Relaxed structures: Cmce KO(111) on P-3m1 PtS2(0001)

2 cells of KO(111) on 7 of PtS2(0001), with [10-1] along [5-4-10]; the film is strained by +1.9% and −2.3% in the plane and +0.4% along its normal. The learned potential PET-MAD placed the film on the substrate, for up to three pairs of terminations. DFT then relaxed up to 6 Å on each side of the interface, with the rest of the substrate held and the rest of the film rigid, and the same atoms of each slab alone.

The interface (40 K, 40 O, 35 Pt and 70 S atoms), relaxed in r2SCAN+rVV10:
185
Lattice="-1.7781 9.2391 0 -7.1123 -6.1594 0 0 0 57.6" pbc="T T F"
S -7.116 -2.06 7.077
S -3.56 -2.06 7.077
S -5.338 1.02 7.077
S -1.782 1.02 7.077
S -7.116 4.1 7.077
S -3.56 4.1 7.077
S -1.782 7.179 7.077
Pt -5.338 -3.087 8.313
Pt -7.116 -0.008 8.313
Pt -3.56 -0.008 8.313
Pt -5.338 3.072 8.313
Pt -1.782 3.072 8.313
Pt -3.56 6.152 8.313
Pt -1.782 9.232 8.313
S -7.116 -4.111 9.526
S -5.338 -1.031 9.526
S -1.782 -1.031 9.526
S -7.116 2.048 9.526
S -3.56 2.048 9.526
S -5.338 5.128 9.526
S -1.782 5.128 9.526
S -7.112 -2.053 12.16
S -3.556 -2.053 12.16
S -5.334 1.027 12.16
S -1.778 1.027 12.16
S -7.112 4.106 12.16
S -3.556 4.106 12.16
S -1.778 7.186 12.16
Pt -5.334 -3.08 13.385
Pt -7.112 0 13.385
Pt -3.556 0 13.385
Pt 0 0 13.385
Pt -5.334 3.08 13.385
Pt -1.778 3.08 13.385
Pt -3.556 6.159 13.385
S -7.112 -4.106 14.61
S -5.334 -1.027 14.61
S -1.778 -1.027 14.61
S -7.112 2.053 14.61
S -3.556 2.053 14.61
S -5.334 5.133 14.61
S -1.778 5.133 14.61
S -7.112 -2.053 17.253
S -3.556 -2.053 17.253
S -5.334 1.027 17.253
S -1.778 1.027 17.253
S -7.112 4.106 17.253
S -3.556 4.106 17.253
S -1.778 7.186 17.253
Pt -5.334 -3.08 18.478
Pt -7.112 0 18.478
Pt -3.556 0 18.478
Pt 0 0 18.478
Pt -5.334 3.08 18.478
Pt -1.778 3.08 18.478
Pt -3.556 6.159 18.478
S -7.112 -4.106 19.703
S -5.334 -1.027 19.703
S -1.778 -1.027 19.703
S -7.112 2.053 19.703
S -3.556 2.053 19.703
S -5.334 5.133 19.703
S -1.778 5.133 19.703
S -7.112 -2.053 22.347
S -3.556 -2.053 22.347
S -5.334 1.027 22.347
S -1.778 1.027 22.347
S -7.112 4.106 22.347
S -3.556 4.106 22.347
S -1.778 7.186 22.347
Pt -5.334 -3.08 23.572
Pt -7.112 0 23.572
Pt -3.556 0 23.572
Pt 0 0 23.572
Pt -5.334 3.08 23.572
Pt -1.778 3.08 23.572
Pt -3.556 6.159 23.572
S -7.112 -4.106 24.797
S -5.334 -1.027 24.797
S -1.778 -1.027 24.797
S -7.112 2.053 24.797
S -3.556 2.053 24.797
S -5.334 5.133 24.797
S -1.778 5.133 24.797
S -7.115 -2.057 27.471
S -3.569 -2.065 27.466
S -5.345 1.015 27.467
S -1.785 1.014 27.463
S -7.122 4.106 27.468
S -3.556 4.099 27.451
S -1.782 7.179 27.468
Pt -5.347 -3.091 28.697
Pt -7.125 -0.009 28.696
Pt -3.571 -0.009 28.687
Pt -0.013 -0.01 28.689
Pt -5.343 3.072 28.677
Pt -1.782 3.074 28.679
Pt -3.568 6.146 28.68
S -7.135 -4.112 29.943
S -1.808 -1.051 29.923
S -5.357 -1.04 29.947
S -7.121 2.044 29.936
S -3.558 2.055 29.903
S -5.351 5.115 29.92
S -1.796 5.123 29.937
K -4.742 1.013 32.582
K -1.991 8.843 32.575
K -7.285 -1.802 32.903
K -4.569 5.949 32.979
O -2.778 -0.544 33.371
O -7.244 0.969 33.371
O -6.595 -4.273 33.885
O -3.939 3.423 33.876
O -5.405 -3.446 34.012
O -2.745 4.24 34.019
O -1.964 -1.086 34.474
O -6.446 0.41 34.481
K -2.009 1.719 34.485
K -6.443 3.25 34.484
K -4.536 -1.274 35.212
K -1.873 6.422 35.21
K -6.366 -3.843 36.467
K -3.698 3.852 36.471
K -1.768 -0.574 37.113
K -6.219 0.962 37.114
O -1.78 2.144 37.166
O -6.223 3.681 37.163
O -5.548 -1.591 37.692
O -2.883 6.11 37.694
O -4.315 -0.75 37.827
O -1.648 6.949 37.827
O -0.997 1.669 38.357
O -5.442 3.209 38.357
K -0.974 4.397 38.374
K -5.42 5.937 38.374
K -3.518 1.53 39.075
K -7.964 3.07 39.075
K -5.304 -1.146 40.29
K -2.637 6.553 40.29
O -3.384 -2.826 41.008
O -7.829 -1.286 41.008
K -0.735 2.147 40.989
K -5.18 3.687 40.989
O -4.507 1.134 41.54
O -1.84 8.833 41.54
O -3.256 1.97 41.684
O -7.701 3.51 41.684
O -7.05 -1.769 42.214
K -2.583 -0.582 42.231
K -7.028 0.958 42.231
O -4.383 5.93 42.214
K -5.127 -3.449 42.932
K -2.46 4.251 42.932
K -4.245 1.574 44.147
K -8.69 3.114 44.147
K -6.788 -1.292 44.846
K -4.121 6.407 44.846
O -2.325 -0.106 44.865
O -6.77 1.434 44.865
O -6.115 -3.845 45.397
O -3.448 3.854 45.397
O -4.864 -3.008 45.541
O -2.197 4.691 45.541
O -1.537 -0.573 46.06
O -5.983 0.967 46.06
K -1.546 2.143 46.082
K -5.991 3.683 46.082
K -4.062 -0.728 46.771
K -1.395 6.971 46.771
K -5.898 -3.341 47.993
K -3.231 4.359 47.993
K -1.294 -0.126 48.674
K -5.739 1.414 48.674
O -1.311 2.636 48.725
O -5.756 4.176 48.725
O -5.046 -1.121 49.2
O -2.378 6.578 49.2
O -3.822 -0.261 49.365
O -8.268 1.279 49.365
O -0.553 2.16 49.944
O -4.998 3.7 49.944
K -7.601 -1.246 49.992
K -4.934 6.453 49.992
K -3.082 2.012 50.518
K -7.527 3.552 50.518

The strained slab of Cmce KO(111) alone (40 K and 40 O atoms), relaxed in r2SCAN+rVV10:
80
Lattice="-1.7781 9.2391 0 -7.1123 -6.1594 0 0 0 32" pbc="T T F"
K -4.694 1.12 7.085
K -2.027 8.82 7.086
K -7.301 -1.788 7.623
K -4.634 5.911 7.622
O -2.779 -0.562 7.679
O -7.224 0.978 7.679
O -6.628 -4.31 8.24
O -3.961 3.389 8.24
O -5.401 -3.453 8.391
O -2.734 4.245 8.39
O -1.996 -1.07 8.864
O -6.442 0.471 8.864
K -2.035 1.714 8.937
K -6.48 3.254 8.937
K -4.536 -1.24 9.617
K -1.869 6.459 9.617
K -6.375 -3.837 10.833
K -3.708 3.863 10.832
K -1.777 -0.554 11.52
K -6.222 0.986 11.52
O -1.787 2.163 11.552
O -6.232 3.703 11.552
O -5.558 -1.568 12.072
O -2.89 6.131 12.072
O -4.322 -0.726 12.217
O -1.655 6.974 12.217
O -1.004 1.694 12.746
O -5.449 3.234 12.746
K -0.982 4.422 12.763
K -5.427 5.962 12.763
K -3.526 1.555 13.464
K -7.971 3.094 13.464
K -5.311 -1.122 14.68
K -2.644 6.578 14.68
O -3.391 -2.802 15.398
O -7.836 -1.262 15.398
K -0.742 2.172 15.378
K -5.187 3.711 15.378
O -4.514 1.158 15.929
O -1.847 8.858 15.929
O -3.263 1.995 16.074
O -7.708 3.535 16.074
O -7.058 -1.745 16.603
K -2.59 -0.557 16.62
K -7.035 0.983 16.62
O -4.391 5.954 16.603
K -5.134 -3.424 17.321
K -2.467 4.275 17.321
K -4.252 1.599 18.537
K -8.697 3.139 18.537
K -6.796 -1.267 19.235
K -4.128 6.432 19.235
O -2.332 -0.081 19.255
O -6.777 1.459 19.255
O -6.122 -3.82 19.786
O -3.455 3.879 19.786
O -4.871 -2.984 19.931
O -2.204 4.715 19.931
O -1.545 -0.549 20.45
O -5.99 0.991 20.45
K -1.553 2.167 20.471
K -5.998 3.707 20.471
K -4.07 -0.704 21.161
K -1.403 6.995 21.161
K -5.905 -3.316 22.383
K -3.238 4.383 22.383
K -1.301 -0.102 23.063
K -5.746 1.438 23.063
O -1.318 2.661 23.115
O -5.763 4.201 23.115
O -5.053 -1.097 23.589
O -2.386 6.603 23.589
O -3.83 -0.237 23.754
O -8.275 1.303 23.754
O -0.56 2.185 24.334
O -5.006 3.725 24.334
K -7.609 -1.222 24.381
K -4.942 6.478 24.381
K -3.089 2.037 24.907
K -7.534 3.577 24.907
